Relaxed point defects in In4GeS4 (Pa-3)

Each is one defect in a periodic cell, named by the atoms that it adds and removes. Nearby atoms may have rearranged, and its site needn't be the most stable one. Unless it was free, the lattice is the bulk crystal's, which may come from another functional.

Ir in place of one Ge atom (Ge7In32IrS32, charge -1), loosely relaxed in r2SCAN:
72
Lattice="12.3045 0 0 0 12.3045 0 0 0 12.3045" pbc="T T T"
In 6.851 8.945 0.438
In 11.745 2.901 0.624
In 9.621 11.897 0.712
Ir 1.717 1.728 0.778
In 8.833 5.699 0.791
S 9.218 8.229 0.929
S 7.176 11.38 0.942
S 9.341 2.119 0.988
S 11.282 5.332 1.026
Ge 4.888 7.352 1.282
S 1.005 9.396 2.017
S 5.072 3.004 2.174
In 0.846 11.994 2.307
In 3.382 8.931 2.749
In 5.671 5.354 2.805
In 2.454 2.979 2.888
S 4.119 11.377 3.041
S 10.465 11.451 2.998
S 8.18 5.188 3.175
S 2.015 5.474 3.174
In 9.641 9.074 3.322
In 8.924 2.752 3.424
In 6.616 11.62 3.362
In 11.792 5.556 3.452
S 7.172 9.245 4.024
S 11.34 3.163 4.138
Ge 7.384 1.276 4.936
Ge 11.005 7.538 4.94
S 0.951 11.487 4.929
S 5.179 5.238 5.25
S 3.105 8.327 5.232
S 2.983 2.143 5.27
In 3.327 11.911 5.419
In 2.764 5.811 5.548
In 0.709 9.099 5.614
In 5.366 2.8 5.739
In 6.9 9.529 6.534
In 11.567 3.385 6.657
In 8.946 0.453 6.89
In 9.501 6.619 6.899
S 11.372 0.937 7.087
S 7.067 7.099 7.118
S 9.26 10.231 7.1
S 9.2 4.098 7.195
Ge 4.895 11.012 7.354
Ge 1.274 4.851 7.496
S 0.962 9.244 8.175
S 5.169 3.065 8.284
In 3.438 9.349 8.799
In 5.765 0.678 8.89
S 2.1 0.75 8.887
In 0.398 6.879 8.896
In 2.692 3.197 8.99
S 4.033 6.853 9.249
S 8.27 0.928 9.271
S 10.196 7.104 9.278
In 11.931 0.714 9.535
In 6.564 6.788 9.555
In 9.499 9.552 9.555
In 8.957 3.368 9.653
S 7.042 9.197 10.216
S 11.409 3.075 10.294
Ge 11.091 11.021 11.012
Ge 7.297 4.795 11.129
S 3.194 9.945 11.239
In 2.767 0.131 11.313
S 5.244 0.768 11.294
S 0.887 6.99 11.343
S 2.752 3.57 11.608
In 3.28 6.414 11.67
In 0.765 9.452 11.815
In 5.301 3.169 11.959

Ir in place of one Ge atom (Ge7In32IrS32, charge +1), loosely relaxed in r2SCAN:
72
Lattice="12.3045 0 0 0 12.3045 0 0 0 12.3045" pbc="T T T"
In 11.574 2.814 0.421
In 6.896 8.924 0.424
In 8.937 5.718 0.733
In 9.532 11.854 0.722
S 9.23 2.07 0.939
S 11.386 5.235 0.941
S 9.275 8.238 0.944
S 7.102 11.362 0.927
Ir 1.282 1.275 1.273
Ge 4.918 7.392 1.251
S 5.232 3.029 2.08
S 0.948 9.217 2.064
In 3.4 8.925 2.734
In 2.815 2.804 2.801
In 5.744 5.421 2.787
In 0.441 11.561 2.809
S 2.092 5.221 3.028
S 4.014 11.413 2.994
S 8.262 5.181 3.109
S 10.23 11.381 3.105
In 6.564 11.608 3.347
In 8.933 2.729 3.394
In 11.87 5.422 3.383
In 9.542 8.914 3.393
S 11.413 3.002 4.012
S 7.086 9.231 4.055
Ge 7.398 1.249 4.913
Ge 11.052 7.407 4.913
S 3.034 2.082 5.218
S 5.221 5.214 5.212
S 3.121 8.247 5.184
S 0.948 11.377 5.23
In 2.795 5.73 5.422
In 3.387 11.861 5.418
In 5.425 2.789 5.737
In 0.743 8.928 5.714
In 11.6 3.353 6.561
In 6.9 9.526 6.578
In 8.926 0.425 6.894
In 9.522 6.578 6.889
S 11.366 0.929 7.087
S 9.222 4.058 7.085
S 7.09 7.093 7.088
S 9.278 10.214 7.094
Ge 1.248 4.912 7.389
Ge 4.916 11.049 7.404
S 0.952 9.275 8.235
S 5.184 3.11 8.256
In 5.72 0.734 8.931
In 2.731 3.4 8.928
In 0.431 6.896 8.917
In 3.401 9.538 8.915
S 2.074 0.949 9.219
S 4.061 7.083 9.229
S 8.239 0.946 9.273
S 10.219 7.093 9.266
In 11.855 0.726 9.519
In 8.922 3.393 9.542
In 6.585 6.894 9.521
In 9.551 9.541 9.542
S 11.392 3.113 10.215
S 7.102 9.272 10.215
Ge 7.41 4.917 11.046
Ge 11.065 11.061 11.054
S 5.235 0.952 11.379
S 2.992 4.008 11.419
S 0.938 7.099 11.353
S 3.123 10.222 11.385
In 2.818 0.432 11.563
In 3.355 6.56 11.608
In 0.736 9.53 11.845
In 5.421 3.392 11.861

Ir in place of one Ge atom (Ge7In32IrS32, charge -3), loosely relaxed in r2SCAN:
72
Lattice="12.3045 0 0 0 12.3045 0 0 0 12.3045" pbc="T T T"
In 1.032 10.536 0.144
In 6.825 8.874 0.389
In 12.044 2.257 0.74
In 9.083 5.613 0.684
In 9.506 11.812 0.693
S 11.47 4.911 0.911
S 9.208 8.172 0.95
S 7.029 11.319 0.851
S 9.416 2.018 0.975
Ge 4.802 7.436 1.223
Ir 1.672 0.571 1.438
S 5.232 3.088 2.028
S 0.721 9.009 2.24
In 2.638 2.676 2.617
In 5.693 5.452 2.711
In 3.161 8.923 2.684
S 3.555 11.578 2.721
S 8.235 5.187 3.045
S 2.086 5.208 3.065
In 0.159 11.618 3.082
S 9.945 11.296 3.18
In 6.313 11.669 3.205
In 8.904 2.735 3.342
In 11.88 5.452 3.279
In 9.364 8.861 3.407
S 6.866 9.267 4.007
S 11.297 3.113 4.147
Ge 7.323 1.248 4.824
Ge 10.996 7.376 4.856
S 3.009 2.125 5.218
S 5.21 5.236 5.161
S 3.113 8.254 5.172
In 3.245 11.917 5.302
In 2.766 5.72 5.42
S 0.841 11.288 5.482
In 5.372 2.8 5.658
In 0.713 8.837 5.732
In 6.823 9.552 6.537
In 11.566 3.427 6.639
In 8.937 0.415 6.779
In 9.536 6.546 6.877
S 7.103 7.113 7.047
S 9.232 10.195 7.031
S 11.34 0.995 7.113
S 9.174 4.048 7.173
Ge 4.815 11.065 7.296
Ge 1.233 4.968 7.45
S 5.224 3.175 8.166
S 0.928 9.178 8.238
In 5.72 0.772 8.774
In 2.761 3.383 8.854
In 3.362 9.53 8.896
S 2.146 0.943 9.108
S 8.244 0.909 9.144
In 0.454 6.866 9.135
S 4.1 7.067 9.14
S 10.206 7.056 9.246
In 6.608 6.848 9.485
In 9.571 9.519 9.518
In 11.911 0.688 9.564
In 9.045 3.304 9.634
S 7.102 9.229 10.179
S 11.455 3.01 10.374
Ge 7.488 4.896 11.022
Ge 11.119 10.954 11.056
S 5.431 1.044 11.208
S 3.097 4.106 11.287
S 3.331 10.229 11.266
In 2.989 0.603 11.535
In 3.269 6.656 11.529
S 0.947 7.341 11.456
In 5.468 3.443 11.831

Ir in place of one Ge atom (Ge7In32IrS32, charge -2, atomic moments summing to 0.6 μB), loosely relaxed in r2SCAN:
72
Lattice="12.3045 0 0 0 12.3045 0 0 0 12.3045" pbc="T T T"
In 0.989 10.379 0.069
In 6.84 8.875 0.391
In 12.009 2.249 0.75
In 9.099 5.606 0.68
In 9.46 11.814 0.696
S 11.49 4.906 0.903
S 9.219 8.167 0.945
S 6.994 11.326 0.859
S 9.399 2.013 0.993
Ge 4.823 7.439 1.237
Ir 1.664 0.57 1.527
S 5.322 3.102 2.007
S 0.748 8.894 2.191
In 2.793 2.715 2.5
In 5.738 5.472 2.725
In 3.197 8.911 2.713
S 3.554 11.553 2.728
S 2.114 5.193 3.024
In 0.132 11.361 2.966
S 8.27 5.194 3.052
S 9.934 11.258 3.161
In 6.371 11.659 3.238
In 11.9 5.429 3.277
In 8.918 2.736 3.365
In 9.35 8.814 3.407
S 6.862 9.252 4.021
S 11.336 3.075 4.124
Ge 7.333 1.257 4.853
Ge 11.003 7.357 4.86
S 3.002 2.128 5.113
S 5.222 5.231 5.161
S 3.097 8.241 5.188
In 3.214 11.924 5.293
In 2.774 5.697 5.398
S 0.801 11.282 5.377
In 5.354 2.793 5.656
In 0.701 8.835 5.755
In 11.576 3.418 6.62
In 6.816 9.557 6.553
In 8.936 0.421 6.813
In 9.527 6.539 6.877
S 9.225 10.203 7.049
S 11.352 0.984 7.12
S 7.095 7.119 7.054
S 9.184 4.036 7.161
Ge 4.802 11.088 7.293
Ge 1.227 4.98 7.439
S 5.189 3.175 8.16
S 0.914 9.237 8.244
In 5.696 0.785 8.792
In 2.738 3.414 8.882
In 3.348 9.572 8.909
In 0.454 6.903 9.112
S 8.225 0.919 9.173
S 2.127 0.97 9.184
S 4.087 7.12 9.181
S 10.21 7.062 9.246
In 6.602 6.884 9.491
In 9.58 9.516 9.523
In 11.89 0.712 9.564
In 9.041 3.316 9.627
S 7.111 9.26 10.186
S 11.446 3.018 10.397
Ge 7.503 4.928 11.005
Ge 11.082 11.002 11.06
S 5.39 1.07 11.233
S 3.088 4.131 11.316
S 3.313 10.295 11.31
S 0.945 7.407 11.444
In 2.962 0.618 11.587
In 3.264 6.674 11.562
In 5.486 3.484 11.8

Ir in place of one Ge atom (Ge7In32IrS32, atomic moments summing to 0.6 μB), loosely relaxed in r2SCAN:
72
Lattice="12.3045 0 0 0 12.3045 0 0 0 12.3045" pbc="T T T"
In 6.876 8.931 0.438
In 11.616 2.87 0.495
In 9.597 11.87 0.712
Ir 1.7 1.845 0.772
In 8.858 5.712 0.777
S 9.252 8.233 0.919
S 7.163 11.365 0.942
S 9.271 2.096 0.962
S 11.309 5.292 0.989
Ge 4.906 7.367 1.304
S 1.006 9.466 2.013
S 5.176 3.006 2.173
In 0.808 12.062 2.343
In 3.38 8.963 2.73
In 5.714 5.385 2.836
In 2.681 2.912 2.937
S 4.124 11.4 3.031
S 10.452 11.46 3.001
S 2.047 5.363 3.135
S 8.22 5.191 3.165
In 9.657 9.061 3.327
In 8.937 2.747 3.419
In 11.819 5.499 3.423
In 6.625 11.617 3.365
S 7.184 9.246 4.025
S 11.374 3.105 4.095
Ge 7.398 1.273 4.934
Ge 11.032 7.5 4.913
S 0.966 11.491 4.937
S 3.097 8.306 5.197
S 3.017 2.111 5.304
S 5.187 5.223 5.265
In 3.353 11.868 5.419
In 2.768 5.793 5.519
In 0.71 9.089 5.6
In 5.404 2.796 5.789
In 6.906 9.523 6.535
In 11.566 3.368 6.621
In 8.941 0.431 6.882
In 9.509 6.609 6.878
S 11.374 0.918 7.056
S 9.193 4.086 7.147
S 7.073 7.097 7.111
S 9.269 10.214 7.094
Ge 4.902 11.003 7.372
Ge 1.253 4.867 7.469
S 0.955 9.262 8.166
S 5.144 3.064 8.324
In 3.416 9.38 8.817
In 5.746 0.673 8.915
In 0.395 6.898 8.885
S 2.071 0.775 8.99
In 2.657 3.237 9
S 8.252 0.927 9.264
S 4.019 6.892 9.267
S 10.191 7.086 9.266
In 11.868 0.682 9.495
In 6.555 6.815 9.543
In 9.497 9.53 9.544
In 8.91 3.375 9.6
S 11.38 3.063 10.235
S 7.046 9.21 10.217
Ge 11.059 11.016 11.008
Ge 7.313 4.832 11.11
S 5.245 0.81 11.342
S 0.888 7.018 11.339
S 3.159 10.009 11.272
In 2.811 0.181 11.353
S 2.747 3.614 11.643
In 3.286 6.499 11.689
In 0.729 9.47 11.82
In 5.317 3.233 11.945
